Relaxed surfaces of MgSiAl2N4 (Pmn21)

Miller indices refer to the conventional cell with roughly a = 6.3 Å, b = 5.4 Å, c = 5.0 Å. A slab's termination, or an adsorbate's site, needn't be the most stable one. Unless it was free, the lattice is the bulk crystal's, which may come from another functional.

A (113) slab (28 Al, 14 Mg, 56 N and 14 Si atoms), relaxed in r2SCAN with the first 42 atoms held:
112
Lattice="8.2716 0 0 2.0343 13.2043 0 0 0 24.9734" pbc="T T F"
N 0.489 0.694 10.696
Al 6.944 6.286 10.658
N 6.172 7.998 10.749
Si 9.691 12.523 10.79
N 3.238 7.258 10.918
Mg 3.99 5.343 11.095
N 8.8 6.223 11.133
Al 6.81 11.623 11.173
N 8.085 13.008 11.265
Al 1.078 4.409 11.423
Mg 3.898 10.726 11.592
N 5.151 12.36 11.661
Si 6.468 3.498 11.778
N 5.93 5.156 11.774
Al 9.215 9.746 11.938
N 1.957 11.335 11.947
Al 3.509 2.512 12.196
N 7.359 10.124 12.234
N 2.737 4.223 12.287
Si 6.256 8.749 12.328
N 8.075 3.483 12.456
Mg 0.555 1.569 12.633
N 5.365 2.448 12.671
Al 3.375 7.849 12.711
N 4.649 9.233 12.803
Al 5.914 0.635 12.961
Mg 8.734 6.952 13.13
N 1.716 8.586 13.199
N 2.495 1.382 13.312
Si 5.067 12.927 13.316
Al 5.78 5.972 13.476
N 6.794 7.56 13.485
Al 2.108 11.941 13.734
N 7.573 0.448 13.825
N 3.924 6.349 13.772
Si 2.82 4.974 13.866
N 6.674 12.912 13.994
Al 8.211 4.074 14.249
Mg 7.425 10.998 14.171
N 3.964 11.878 14.209
N 1.214 5.459 14.341
Al 4.513 10.064 14.499
N 7.478 12.961 7.259
Si 6.329 1.162 7.535
N 9.374 9.941 7.504
Al 9.045 8.208 7.58
Al 3.854 0.889 7.733
N 7.298 7.966 7.703
Mg 1.103 0.434 7.817
N 2.419 2.013 7.77
N 7.844 1.579 7.88
N 5.16 2.26 7.952
Si 6.182 6.861 8.056
Al 8.289 11.472 8.074
N 4.59 7.279 8.231
Al 3.324 6.047 8.44
N 1.647 6.764 8.5
Mg 8.666 5.089 8.617
N 4.736 12.719 8.658
N 6.662 5.416 8.792
Al 5.56 3.82 8.87
Si 5.152 11.156 9.011
Si 2.675 2.979 9.128
N 3.77 4.436 9.118
Al 2.082 10.202 9.054
N 9.682 11.878 9.23
N 6.773 10.94 9.327
Mg 7.436 9.08 9.531
N 3.989 10.022 9.516
Al 8.16 2.193 9.604
N 1.145 3.598 9.721
Al 4.504 8.222 9.869
Mg 5.289 1.382 10.208
N 6.55 2.938 10.186
N 9.393 8.944 10.231
Si 1.613 7.311 10.266
Al 2.33 0.36 10.419
N 3.331 1.927 10.428
Mg 5.325 3.213 14.545
N 6.529 4.76 14.688
N 9.342 10.801 14.826
Si 1.576 9.154 14.867
Al 2.375 2.219 15.081
N 3.355 3.842 15.084
N 0.511 2.508 15.334
Al 6.914 8.084 15.348
Si 7.734 1.068 15.441
N 6.174 9.838 15.371
N 3.228 9.187 15.53
N 8.772 8.016 15.725
Al 4.861 0.245 15.779
Mg 3.968 7.344 15.75
N 6.116 1.708 15.934
Al 0.964 6.13 16.067
N 5.829 6.949 16.286
N 3.396 1.303 16.441
Si 6.406 5.38 16.393
N 10.274 13.134 16.577
Al 3.577 4.906 16.693
Si 6.141 10.912 16.688
Al 9.24 11.543 16.687
N 7.406 11.976 16.752
Al 4.779 2.464 16.947
Mg 3.981 13.023 16.862
Mg 7.855 3.206 17.028
N 7.977 5.153 17.002
N 2.576 6.356 16.955
Al 3.274 10.198 17.111
N 5.188 4.204 17.219
N 4.713 11.206 17.43
Mg 1.428 8.233 17.574
N 1.649 10.204 17.776

A (101) slab (24 Al, 12 Mg, 48 N and 12 Si atoms), relaxed in r2SCAN with the first 36 atoms held:
96
Lattice="8.0516 0 0 0 10.6613 0 0 0 26.0616" pbc="T T F"
Mg 6.479 0.861 11.074
Mg 2.453 4.47 11.074
Mg 6.479 6.191 11.074
Mg 2.453 9.8 11.074
N 2.032 1.084 11.609
N 6.057 4.247 11.609
N 2.032 6.415 11.609
N 6.057 9.577 11.609
Al 3.732 1.772 12.019
Al 7.758 3.559 12.019
Al 3.732 7.103 12.019
Al 7.758 8.889 12.019
N 7.516 1.783 12.602
N 3.49 3.548 12.602
N 7.516 7.114 12.602
N 3.49 8.878 12.602
Si 0.951 0.954 12.981
Si 4.977 4.376 12.981
Si 0.951 6.285 12.981
Si 4.977 9.707 12.981
N 4.71 0.758 13.319
N 0.684 4.572 13.319
N 4.71 6.089 13.319
N 0.684 9.903 13.319
Al 6.203 1.772 13.966
Al 2.177 3.559 13.966
Al 6.203 7.103 13.966
Al 2.177 8.889 13.966
N 1.667 1.783 14.337
N 5.693 3.548 14.337
N 1.667 7.114 14.337
N 5.693 8.878 14.337
Mg 3.396 0.861 14.988
Mg 7.422 4.47 14.988
Mg 3.396 6.191 14.988
Mg 7.422 9.8 14.988
Mg 1.226 1.251 7.46
Mg 5.252 9.411 7.46
N 5.174 0.788 7.7
N 0.957 3.63 7.655
N 4.983 7.032 7.655
N 1.148 9.874 7.7
Al 2.602 3.594 8.346
Al 6.628 7.068 8.346
Al 6.481 1.78 8.398
Al 2.456 8.881 8.398
N 6.472 3.524 8.731
N 2.446 7.137 8.731
N 2.637 1.787 8.77
N 6.663 8.875 8.77
Si 8.004 4.23 8.914
Si 3.979 6.431 8.914
Si 4.076 0.884 9.012
Si 0.05 9.777 9.012
N 3.732 4.665 9.336
N 7.758 5.996 9.336
N 7.804 0.842 9.378
N 3.778 9.82 9.378
Al 5.204 3.634 10.008
Al 1.178 7.027 10.008
Al 1.247 1.825 10.083
Al 5.273 8.836 10.083
N 4.773 1.772 10.406
N 0.727 3.572 10.44
N 4.753 7.089 10.44
N 0.747 8.89 10.406
N 2.984 4.273 15.525
N 7.01 6.388 15.525
N 6.951 1.146 15.591
N 2.925 9.515 15.591
Al 0.634 1.706 15.921
Al 4.664 3.584 15.887
Al 0.638 7.077 15.887
Al 4.659 8.955 15.921
N 4.35 1.813 16.529
N 0.324 8.848 16.529
N 0.524 3.528 16.555
N 4.55 7.133 16.555
Si 5.853 1.014 17.013
Si 2.014 4.37 16.994
Si 6.04 6.292 16.994
Si 1.828 9.647 17.013
N 1.562 0.683 17.189
N 5.588 9.978 17.189
N 5.747 4.573 17.252
N 1.721 6.088 17.252
Al 2.834 1.841 17.608
Al 7.143 3.385 17.626
Al 3.117 7.277 17.626
Al 6.86 8.82 17.608
N 2.786 3.516 18.282
N 6.812 7.145 18.282
N 6.313 2.002 18.359
N 2.288 8.659 18.359
Mg 4.758 3.396 18.651
Mg 0.732 7.266 18.651

A (100) slab (8 Al, 4 Mg, 16 N and 4 Si atoms), relaxed in r2SCAN with the first 16 atoms held:
32
Lattice="4.9824 0 0 0 5.3306 0 0 0 25.5677" pbc="T T F"
Si 4.969 0.954 10.322
N 3.223 1.084 10.322
Mg 2.542 4.47 10.322
N 0.418 4.572 10.322
N 0.609 1.783 11.725
Al 2.493 1.772 11.912
Al 0.001 3.559 11.895
N 3.1 3.548 12.083
N 2.909 0.758 13.485
Mg 0.05 0.861 13.485
N 0.731 4.247 13.485
Si 2.478 4.376 13.485
N 3.1 3.548 14.887
Al 2.493 1.772 15.058
Al 0.001 3.559 15.075
N 0.609 1.783 15.245
Mg 0.001 0.827 7.149
N 2.967 0.763 7.218
N 0.743 4.281 7.193
Si 2.338 4.583 7.464
N 3.126 3.523 8.531
Al 2.492 1.77 8.706
Al 0.017 3.553 8.72
N 0.61 1.78 8.907
N 3.238 1.077 16.646
Si 0.003 0.949 16.672
Mg 2.538 4.498 16.72
N 0.431 4.573 16.652
N 0.646 1.784 18.049
Al 2.437 1.981 18.051
Al 4.853 3.446 18.054
N 3.127 3.562 18.43

A (312) slab (28 Al, 14 Mg, 56 N and 14 Si atoms), relaxed in r2SCAN with the first 48 atoms held:
112
Lattice="9.6563 0 0 3.3146 11.2916 0 0 0 26.9783" pbc="T T F"
N 7.395 1.062 11.225
N 2.292 0.673 11.368
Al 6.723 7.519 11.351
Mg 4.885 10.04 11.509
N 10.194 2.893 11.607
N 3.095 4.692 11.707
Mg 9.192 9.302 11.782
Al 4.09 0.473 11.88
N 4.869 2.189 11.867
N 7.289 3.794 12.039
N 5.317 6.523 12.115
Al 11.748 11.077 12.134
Si 6.566 2.199 12.267
N 9.648 5.819 12.375
Si 1.32 1.607 12.486
Al 9.093 4.038 12.638
N 7.767 8.185 12.765
Al 3.78 3.35 12.892
N 2.664 7.796 12.909
Mg 1.942 5.871 13.05
N 10.566 10.016 13.147
N 9.808 0.523 13.247
Mg 6.249 5.133 13.323
Al 4.462 7.595 13.42
N 5.241 9.311 13.407
N 7.661 10.916 13.579
N 2.375 2.354 13.656
Al 8.805 6.908 13.674
Si 6.938 9.321 13.808
N 6.706 1.65 13.916
Si 11.348 8.729 14.026
Al 9.465 11.16 14.178
N 4.824 4.015 14.306
N 9.378 3.626 14.45
Al 4.152 10.473 14.432
Mg 8.656 1.702 14.59
N 7.623 5.846 14.688
N 10.18 7.645 14.788
Mg 3.307 0.963 14.863
N 2.298 5.142 14.948
Al 1.519 3.426 14.961
N 4.718 6.747 15.12
Al 5.863 2.739 15.215
N 12.403 9.477 15.196
Si 3.995 5.152 15.348
N 7.078 8.772 15.457
Si 8.405 4.56 15.567
Al 6.522 6.991 15.719
Mg 4.715 10.928 7.513
N 3.571 9.409 8.053
N 8.159 8.938 8.25
N 6.372 11.283 8.487
Mg 7.2 7.334 8.716
Mg 2.48 5.302 8.778
N 10.711 10.554 8.815
N 0.271 0.772 8.949
Al 9.791 8.991 8.945
Si 12.419 10.537 9.098
Si 7.179 10.008 9.192
N 2.526 3.05 9.273
Al 4.306 8.409 9.316
Al 2.098 1.237 9.481
N 10.372 5.233 9.696
N 5.249 4.868 9.805
Al 6.425 0.183 9.971
N 3.397 6.96 9.992
N 6.022 8.727 10.018
Mg 4.308 3.124 10.073
Mg 9.014 2.043 10.179
N 7.815 6.347 10.331
N 10.176 7.98 10.469
N 8.216 10.678 10.527
Al 1.64 3.937 10.622
Al 6.831 4.864 10.608
Si 9.555 6.32 10.677
N 2.948 9.88 10.778
Si 4.26 5.772 10.932
Al 11.949 8.127 11.089
N 5.22 11.082 15.8
Al 10.814 6.222 16.01
N 9.835 10.801 15.957
Mg 9.013 8.948 16.111
N 4.703 1.632 16.208
N 7.233 3.471 16.324
Mg 3.827 8.173 16.426
N 9.086 1.012 16.477
N 1.83 2.506 16.531
Al 11.596 10.622 16.518
N 9.371 5.393 16.787
Si 1.147 0.966 16.942
Al 6.283 9.936 16.862
Al 3.514 2.766 16.989
N 4.11 4.497 16.994
Si 5.571 0.417 17.207
Al 7.803 2.005 17.341
N 6.768 6.396 17.372
N 2.358 6.889 17.389
Mg 6.026 4.592 17.83
N 7.815 10.462 17.781
N 5.227 8.72 17.931
Al 8.483 6.587 17.984
N 9.612 8.15 17.99
Si 11.244 8.232 18.035
N 12.071 9.644 18.102
Al 3.591 5.804 18.186
N 6.552 1.236 18.282
N 1.454 0.387 18.468
Al 4.142 10.066 18.594
Si 5.989 7.275 18.693
Al 8.264 9.119 18.878
N 4.912 6.097 19.27
N 7.498 7.629 19.454

A (212) slab (24 Al, 12 Mg, 48 N and 12 Si atoms), relaxed in r2SCAN with the first 36 atoms held:
96
Lattice="8.0516 0 0 -3.0831 11.357 0 0 0 25.1342" pbc="T T F"
N 3.767 4.405 10.546
N 4.75 7.142 10.626
N 2.548 1.54 10.834
N -1.994 9.863 10.89
Si 4.034 0.892 11.475
Al 5.26 3.676 11.502
Al -0.294 9.359 11.512
Mg -1.573 6.5 11.555
N 7.793 0.825 11.861
N 0.725 3.794 11.855
N 2.032 6.894 11.98
Al 1.234 1.999 12.118
Mg 2.453 4.884 12.148
Al 3.732 7.681 12.128
N 3.49 9.549 12.063
Si 4.977 10.458 12.133
N 0.684 10.758 12.383
N 4.75 2.138 12.463
N 6.057 4.859 12.727
N -0.535 7.892 12.671
Al -0.294 4.354 13.349
Si 0.951 7.245 13.312
Al 2.177 10.029 13.339
Mg 6.479 1.496 13.392
N 4.71 7.178 13.698
N -2.358 10.147 13.692
N 2.032 1.89 13.817
N 3.49 4.545 13.9
Al 3.732 2.677 13.965
Si 4.977 5.453 13.97
Al -1.849 8.352 13.955
Mg -0.63 11.237 13.985
N 0.684 5.754 14.22
N 1.667 8.49 14.3
N -0.535 2.888 14.508
N 2.974 11.212 14.564
N 5.774 0.868 7.358
N 0.917 7.8 7.42
Mg 1.234 5.688 8.006
Si 3.811 11.251 8.037
Al 1.323 2.095 8.099
N 3.193 2.214 8.146
Al 2.523 8.171 8.132
Al 4.175 0.6 8.2
N -0.062 10.595 8.197
Mg 5.266 3.244 8.283
Si -0.051 8.912 8.348
N 5.197 5.315 8.369
N -1.61 8.213 8.457
Al -1.537 6.462 8.693
N 3.668 9.603 8.651
N 0.114 0.816 8.752
N 1.094 3.695 8.975
N 2.656 6.58 9.074
Si 4.111 5.836 9.587
Al 5.194 8.749 9.632
Mg -1.314 11.289 9.629
Al 2.779 3.074 9.755
N -0.229 5.854 9.959
N 5.129 0.63 10.138
N 0.74 8.757 10.051
N 6.558 3.207 10.184
Si -0.027 4.118 10.242
Al 6.859 1.384 10.281
Al 1.262 7.031 10.316
Mg 2.324 9.999 10.354
Si 0.942 2.211 15.136
Al 2.132 4.998 15.12
Mg 3.399 7.87 15.159
Al 4.653 10.69 15.157
N 4.725 2.167 15.541
N 5.656 5.092 15.578
N -1.094 8.368 15.691
Al 6.25 3.311 15.844
Al 0.606 9.033 15.784
N 0.407 10.928 15.763
Si 5.007 0.437 15.862
N 0.683 0.748 16.034
N 1.707 3.437 16.205
N 4.359 9.241 16.287
N 2.979 6.132 16.391
Mg -0.895 6.456 16.399
Mg 3.538 2.976 16.882
Al 4.706 5.999 16.876
Al -1.077 11.083 16.853
Si -2.219 8.706 17.139
Si 1.751 6.828 17.34
N 1.664 8.475 17.28
N 5.707 0.114 17.38
Al 0.402 4.069 17.41
Al 2.979 9.727 17.36
N 6.996 3.091 17.497
Mg 7.377 1.132 17.639
N 0.553 5.807 17.723
N 5.644 7.14 17.744
N -1.741 10.036 18.063

A (012) slab (20 Al, 10 Mg, 40 N and 10 Si atoms), relaxed in r2SCAN with the first 30 atoms held:
80
Lattice="6.3249 0 0 0 11.768 0 0 0 25.4197" pbc="T T F"
Si 0 3.959 10.759
Mg 3.162 4.071 10.777
Al 1.59 9.109 11.119
Al 4.735 9.109 11.119
N 3.162 10.203 11.067
N 0 10.041 11.489
N 1.402 3.472 11.674
N 4.923 3.472 11.674
Al 1.573 1.606 11.875
Al 4.752 1.606 11.875
Si 3.162 6.743 12.208
Mg 0 6.685 12.305
N 1.76 7.757 12.421
N 4.565 7.757 12.421
N 0 0.864 12.682
N 3.162 1.292 12.828
Si 0 10.898 13.016
Mg 3.162 11.009 13.034
N 3.162 5.374 13.324
Al 1.59 4.279 13.376
Al 4.735 4.279 13.376
N 0 5.212 13.746
N 1.402 10.411 13.931
N 4.923 10.411 13.931
Al 1.573 8.545 14.132
Al 4.752 8.545 14.132
Si 3.162 1.913 14.465
Mg 0 1.856 14.562
N 1.76 2.928 14.678
N 4.565 2.928 14.678
N 0.758 1.224 7.337
N 5.567 1.224 7.337
Al 1.507 11.357 7.395
Al 4.818 11.357 7.395
Mg 0 4.625 7.83
N 1.734 5.536 7.937
N 4.591 5.536 7.937
N 0 10.321 7.895
Si 3.162 4.723 8.003
N 3.162 11.004 8.228
Mg 3.162 8.952 8.536
N 3.162 3.116 8.639
Al 1.508 2.155 8.785
Al 4.817 2.155 8.785
Si 0 8.912 8.765
N 0 3.134 9.238
N 1.426 8.287 9.353
N 4.899 8.287 9.353
Al 1.566 6.374 9.581
Al 4.759 6.374 9.581
Si 3.162 11.605 9.978
N 1.765 0.821 10.141
N 4.56 0.821 10.141
Mg 0 11.639 10.217
N 0 5.712 10.409
N 3.162 6.131 10.529
N 0 7.744 14.784
N 3.162 8.253 15.037
Si 0 6.074 15.265
Mg 3.162 6.223 15.358
N 3.162 0.504 15.561
Al 1.59 11.141 15.671
Al 4.735 11.141 15.671
N 0 0.37 15.959
N 1.402 5.565 16.181
N 4.923 5.565 16.181
Al 1.629 3.707 16.456
Al 4.696 3.707 16.456
Si 3.162 8.896 16.747
N 1.755 9.85 16.923
N 4.57 9.85 16.923
N 0 2.946 17.043
N 3.162 3.245 17.331
Si 0 1.32 17.395
Mg 3.162 1.3 17.49
Al 1.507 6.687 17.674
Al 4.818 6.687 17.674
N 3.162 7.419 17.693
Mg 0 9.218 17.674
N 0 7.319 18.329

A (310) slab (24 Al, 12 Mg, 48 N and 12 Si atoms), relaxed in r2SCAN with the first 36 atoms held:
96
Lattice="4.9824 0 0 0 17.1972 0 0 0 26.4828" pbc="T T F"
N 0.731 10.069 11.081
Si 2.478 10.19 11.129
Al 0.001 14.971 11.31
N 3.1 14.892 11.481
Al 2.493 7.19 11.633
N 0.609 7.131 11.812
N 2.909 11.782 11.759
Mg 0.05 11.878 11.796
Mg 2.542 4.157 12.143
N 3.1 8.903 12.128
N 0.418 4.252 12.181
Al 0.001 8.845 12.306
N 0.609 1.142 12.459
Al 2.493 1.063 12.63
Si 4.969 5.844 12.811
N 3.223 5.965 12.859
N 0.731 15.026 13.042
Si 2.478 15.147 13.089
Al 0.001 2.731 13.271
N 3.1 2.652 13.441
Al 2.493 12.147 13.594
N 2.909 16.739 13.719
N 0.609 12.088 13.772
Mg 0.05 16.835 13.757
Mg 2.542 9.114 14.104
N 0.418 9.209 14.142
N 3.1 13.86 14.088
Al 0.001 13.802 14.267
N 0.609 6.099 14.42
Al 2.493 6.02 14.59
Si 4.969 10.801 14.771
N 3.223 10.922 14.819
N 0.731 2.786 15.002
Si 2.478 2.907 15.05
Al 0.001 7.688 15.231
N 3.1 7.609 15.402
N 0.734 0.23 7.224
Si 2.323 0.384 7.567
N 2.979 1.863 7.917
Mg 0.003 1.974 7.861
N 0.605 14.417 7.904
Al 2.374 14.512 7.993
N 3.114 16.173 8.13
Mg 2.476 11.42 8.28
N 0.463 11.547 8.347
Al 0.01 16.12 8.287
N 0.626 8.439 8.517
Al 2.324 8.375 8.92
Si 0.02 13.088 8.867
N 3.227 13.225 8.932
N 0.723 5.086 9.15
Al 0.04 10.003 9.259
Si 2.301 5.269 9.495
N 3.127 9.918 9.504
Mg 0.019 6.932 9.65
Al 2.487 2.248 9.656
N 2.935 6.813 9.784
N 0.611 2.188 9.851
N 3.131 3.961 10.142
Mg 2.547 16.415 10.233
N 0.399 16.501 10.2
Al 0.018 3.887 10.335
N 0.603 13.411 10.516
Al 2.474 13.287 10.693
Si 4.969 0.888 10.84
N 3.221 1.037 10.908
Al 2.494 17.098 15.54
N 2.893 4.5 15.688
Mg 0.039 4.585 15.651
N 0.607 17.034 15.726
N 3.086 1.621 16.073
Mg 2.529 14.007 16.119
N 0.447 14.177 16.075
Al 4.965 1.525 16.175
N 0.638 11.074 16.398
Al 2.536 11.007 16.65
Si 4.974 15.723 16.727
N 3.231 15.854 16.74
N 0.746 7.759 16.989
Si 2.52 7.924 17.047
Al 4.842 12.651 16.968
N 3.133 12.58 17.376
Al 2.503 4.893 17.579
N 2.956 9.459 17.574
Mg 4.972 9.588 17.628
N 0.625 4.789 17.743
Al 4.871 6.471 17.914
N 3.103 6.579 17.997
N 0.425 1.889 18.076
Mg 2.498 1.821 18.213
N 0.636 15.983 18.315
Si 4.777 3.442 18.354
Al 2.429 16.135 18.379
N 3.206 3.625 18.683
Al 4.818 0.289 18.946
N 3.104 0.258 19.344

A (310) slab (24 Al, 12 Mg, 48 N and 12 Si atoms), relaxed in r2SCAN with the first 37 atoms held:
96
Lattice="4.9824 0 0 0 17.1972 0 0 0 26.2462" pbc="T T F"
Mg 2.542 9.114 11.081
N 0.418 9.209 11.119
N 3.1 13.86 11.065
Al 0.001 13.802 11.244
N 0.609 6.099 11.397
Al 2.493 6.02 11.567
Si 4.969 10.801 11.749
N 3.223 10.922 11.796
N 0.731 2.786 11.979
Si 2.478 2.907 12.027
Al 0.001 7.688 12.208
N 3.1 7.609 12.379
Al 2.493 17.104 12.531
N 2.909 4.499 12.657
Mg 0.05 4.594 12.695
N 0.609 17.045 12.71
N 3.1 1.62 13.026
Mg 2.542 14.071 13.042
N 0.418 14.166 13.079
Al 0.001 1.561 13.205
N 0.609 11.056 13.357
Al 2.493 10.977 13.528
Si 4.969 15.758 13.709
N 3.223 15.879 13.757
N 0.731 7.743 13.94
Si 2.478 7.864 13.988
Al 0.001 12.645 14.169
N 3.1 12.566 14.339
Al 2.493 4.863 14.492
N 2.909 9.456 14.617
N 0.609 4.804 14.671
Mg 0.05 9.551 14.655
Mg 2.542 1.83 15.002
N 0.418 1.926 15.04
N 3.1 6.577 14.987
Al 0.001 6.518 15.165
N 0.609 16.013 15.318
Mg 2.464 16.488 7.199
N 0.459 16.492 7.262
N 0.626 13.388 7.466
N 3.231 1 7.918
Al 2.324 13.338 7.877
Si 4.823 0.6 8.063
N 0.723 10.076 8.123
Al 0.027 14.931 8.2
Si 2.295 10.25 8.441
N 3.112 14.906 8.432
Mg 0.013 11.893 8.614
N 0.623 7.119 8.797
N 2.938 11.783 8.758
Al 2.392 7.217 8.866
N 3.13 8.894 9.032
Mg 2.506 4.095 9.126
N 0.479 4.244 9.221
Al 0.024 8.808 9.218
N 0.634 1.189 9.443
Al 2.504 1.09 9.602
Si 0.037 5.784 9.75
N 3.243 5.932 9.801
N 0.73 15.033 10.031
Si 2.468 15.17 10.067
Al 0.009 2.786 10.229
N 3.112 2.656 10.425
Al 2.471 12.173 10.63
N 0.599 12.079 10.736
N 2.915 16.746 10.7
Mg 0.061 16.835 10.754
Al 2.488 15.951 15.469
Si 4.955 3.508 15.665
N 3.223 3.636 15.696
N 0.748 12.683 15.89
Si 2.495 12.824 15.962
Al 4.975 0.415 16.129
N 3.095 0.295 16.288
Al 2.515 9.85 16.523
N 2.914 14.406 16.55
Mg 0.035 14.48 16.633
N 0.64 9.787 16.729
Al 4.891 11.464 16.924
N 3.113 11.553 16.947
N 0.461 6.9 17.011
Mg 2.518 6.758 17.126
N 0.636 3.779 17.288
Si 4.792 8.427 17.322
Al 2.535 3.693 17.533
N 3.215 8.59 17.619
N 0.742 0.476 17.889
Si 2.515 0.618 17.946
Al 4.827 5.324 17.875
N 3.125 5.261 18.263
Al 2.35 14.95 18.267
N 2.965 2.159 18.455
Mg 4.977 2.269 18.535
N 0.624 14.662 18.56
Al 4.911 16.281 18.793
N 3.131 16.464 18.89
